Relaxed structures: Immm Nb3B4(001) on F-43m GaP(110)

6 cells of Nb3B4(001) on 3 of GaP(110), with [010] along [1-1-2]; the film is strained by +0.9% and −0.1% in the plane and −0.1% along its normal. The learned potential PET-MAD placed the film on the substrate, for up to three pairs of terminations. DFT then relaxed up to 6 Å on each side of the interface, with the rest of the substrate held and the rest of the film rigid, and the same atoms of each slab alone.

The interface (48 B, 30 Ga, 36 Nb and 30 P atoms), relaxed in r2SCAN+rVV10:
144
Lattice="3.8427 5.4344 0 -7.6854 5.4344 0 0 0 44.8" pbc="T T F"
P -0.006 1.202 6.556
P -3.849 6.637 6.556
P -0.006 6.637 6.556
Ga -1.927 2.338 7.156
Ga -5.77 7.773 7.156
Ga -1.927 7.773 7.156
Ga 0 0.001 8.605
Ga -3.843 5.435 8.605
Ga -0.001 5.435 8.605
P -5.766 4.078 8.691
P -1.923 4.078 8.691
P 1.919 4.078 8.691
P -0.001 1.336 10.583
Ga -1.92 2.704 10.62
P -3.843 6.77 10.583
P -0.001 6.77 10.583
Ga -5.763 8.138 10.62
Ga -1.92 8.138 10.62
Ga 0 0 12.519
P -5.764 4.076 12.519
P -1.921 4.076 12.519
P 1.921 4.076 12.519
Ga -3.843 5.434 12.519
Ga 0 5.434 12.519
P 0 1.359 14.44
Ga -1.921 2.717 14.44
Ga 1.921 2.717 14.44
P -3.843 6.793 14.44
P 0 6.793 14.44
Ga -1.921 8.152 14.44
Ga 0 0 16.361
P -5.764 4.076 16.361
P -1.921 4.076 16.361
P 1.921 4.076 16.361
Ga -3.843 5.434 16.361
Ga 0 5.434 16.361
P 0 1.359 18.283
Ga -1.921 2.717 18.283
Ga 1.921 2.717 18.283
P -3.843 6.793 18.283
P 0 6.793 18.283
Ga -1.921 8.152 18.283
P -1.966 4.035 20.213
P -5.732 4.088 20.23
P 1.921 4.107 20.181
Ga -0.053 5.386 20.155
Ga -3.83 5.462 20.237
Ga -3.812 10.843 20.166
P 0.059 1.372 22.018
Ga -1.989 2.54 22.036
Ga 1.939 2.791 22.114
P -0.11 6.691 22.069
P -3.817 6.877 22.155
Ga -1.889 8.266 22.234
Ga -0.556 5.454 24.019
P -1.83 3.462 24.144
P 2.16 4.061 24.111
Ga -0.331 0.552 24.173
Ga -3.635 6.343 24.435
P -1.757 9.032 24.609
Nb -3.406 4.104 26.104
Nb -5.918 5.866 26.131
Nb -4.02 8.668 26.102
Nb -0.835 2.339 26.161
Nb 1.12 5.025 26.163
Nb -1.463 6.903 26.167
B 1.397 2.734 26.959
B -1.13 4.595 26.977
B 3.344 5.478 26.974
B -3.699 6.394 26.986
B 0.783 7.289 26.966
B -1.776 9.112 27.037
B -2.42 5.486 27.845
B -4.99 7.288 27.839
B 0.136 3.668 27.853
B 2.068 6.391 27.856
B -0.493 8.209 27.875
B -3.063 10.014 27.856
Nb 0.462 1.394 28.781
Nb -2.101 3.22 28.78
Nb 2.379 4.116 28.77
Nb -4.654 5.052 28.785
Nb -0.176 5.948 28.784
Nb -2.754 7.732 28.788
B 0.142 3.668 29.684
B -2.421 5.488 29.688
B 2.063 6.39 29.687
B -4.983 7.295 29.689
B -0.498 8.203 29.695
B -3.061 10.012 29.689
B 1.42 2.763 30.645
B -1.142 4.578 30.646
B 3.34 5.479 30.647
B -3.702 6.391 30.646
B -1.779 9.108 30.641
B 0.783 7.297 30.651
Nb -0.82 2.314 31.387
Nb -3.381 4.126 31.387
Nb 1.102 5.031 31.387
Nb -5.943 5.937 31.387
Nb -1.46 6.843 31.387
Nb -4.022 8.654 31.387
Nb 1.422 2.767 33.217
Nb -1.14 4.578 33.217
Nb 3.343 5.484 33.217
Nb -3.702 6.39 33.217
Nb 0.781 7.296 33.217
Nb -1.781 9.107 33.217
B -0.821 2.314 33.944
B -3.383 4.126 33.944
B 1.101 5.031 33.944
B -5.944 5.937 33.944
B -1.461 6.843 33.944
B -4.023 8.654 33.944
B 0.459 1.408 34.896
B -2.103 3.22 34.896
B 2.38 4.126 34.896
B -4.665 5.032 34.896
B -0.182 5.937 34.896
B -2.744 7.749 34.896
Nb 0.14 3.673 35.798
Nb -2.422 5.484 35.798
Nb 2.061 6.39 35.798
Nb -4.984 7.296 35.798
Nb -0.501 8.202 35.798
Nb -3.063 10.013 35.798
B 0.459 1.407 36.695
B -2.103 3.218 36.695
B 2.38 4.124 36.695
B -4.665 5.03 36.695
B -0.182 5.936 36.695
B -2.744 7.747 36.695
B -0.822 2.312 37.635
B -3.384 4.124 37.635
B 1.099 5.029 37.635
B -5.946 5.935 37.635
B -1.462 6.841 37.635
B -4.024 8.652 37.635
Nb 1.421 2.766 38.333
Nb -1.141 4.578 38.333
Nb 3.342 5.484 38.333
Nb -3.703 6.389 38.333
Nb 0.78 7.295 38.333
Nb -1.782 9.107 38.333

The strained slab of Immm Nb3B4(001) alone (48 B and 36 Nb atoms), relaxed in r2SCAN+rVV10:
84
Lattice="3.8427 5.4344 0 -7.6854 5.4344 0 0 0 25.6" pbc="T T F"
Nb -0.827 2.304 6.748
Nb -3.389 4.116 6.748
Nb 1.094 5.021 6.748
Nb -5.95 5.927 6.748
Nb -1.468 6.832 6.748
Nb -4.029 8.644 6.748
B 1.415 2.757 7.424
B -1.147 4.568 7.424
B 3.336 5.474 7.424
B -3.709 6.38 7.424
B 0.774 7.285 7.424
B -1.788 9.097 7.424
B 0.134 3.663 8.341
B -2.428 5.474 8.341
B 2.055 6.38 8.34
B -4.99 7.285 8.341
B -0.507 8.191 8.34
B -3.069 10.003 8.34
Nb 0.454 1.398 9.281
Nb -2.108 3.21 9.281
Nb 2.375 4.115 9.281
Nb -4.67 5.021 9.281
Nb -0.187 5.927 9.281
Nb -2.749 7.739 9.281
B 0.134 3.663 10.189
B -2.428 5.474 10.189
B 2.055 6.38 10.189
B -4.99 7.285 10.189
B -0.507 8.191 10.189
B -3.069 10.003 10.189
B 1.415 2.757 11.142
B -1.147 4.568 11.142
B 3.336 5.474 11.141
B -3.709 6.38 11.142
B 0.774 7.285 11.141
B -1.788 9.097 11.141
Nb -0.827 2.304 11.885
Nb -3.389 4.115 11.885
Nb 1.094 5.021 11.885
Nb -5.951 5.927 11.885
Nb -1.468 6.833 11.885
Nb -4.029 8.644 11.885
Nb 1.414 2.757 13.715
Nb -1.148 4.568 13.715
Nb 3.335 5.474 13.715
Nb -3.71 6.38 13.715
Nb 0.774 7.285 13.715
Nb -1.788 9.097 13.715
B -0.828 2.304 14.441
B -3.39 4.115 14.441
B 1.093 5.021 14.441
B -5.952 5.927 14.441
B -1.469 6.833 14.441
B -4.03 8.644 14.441
B 0.451 1.398 15.394
B -2.111 3.21 15.394
B 2.372 4.115 15.394
B -4.673 5.021 15.394
B -0.19 5.927 15.394
B -2.751 7.739 15.394
Nb 0.132 3.663 16.296
Nb -2.43 5.474 16.296
Nb 2.053 6.38 16.296
Nb -4.992 7.286 16.296
Nb -0.508 8.191 16.296
Nb -3.07 10.003 16.296
B 0.451 1.397 17.193
B -2.111 3.208 17.193
B 2.372 4.114 17.193
B -4.673 5.02 17.193
B -0.19 5.925 17.193
B -2.751 7.737 17.193
B -0.83 2.302 18.132
B -3.391 4.113 18.132
B 1.092 5.019 18.132
B -5.953 5.925 18.132
B -1.47 6.831 18.132
B -4.032 8.642 18.132
Nb 1.413 2.756 18.831
Nb -1.149 4.568 18.831
Nb 3.334 5.473 18.831
Nb -3.711 6.379 18.831
Nb 0.772 7.285 18.831
Nb -1.789 9.096 18.831
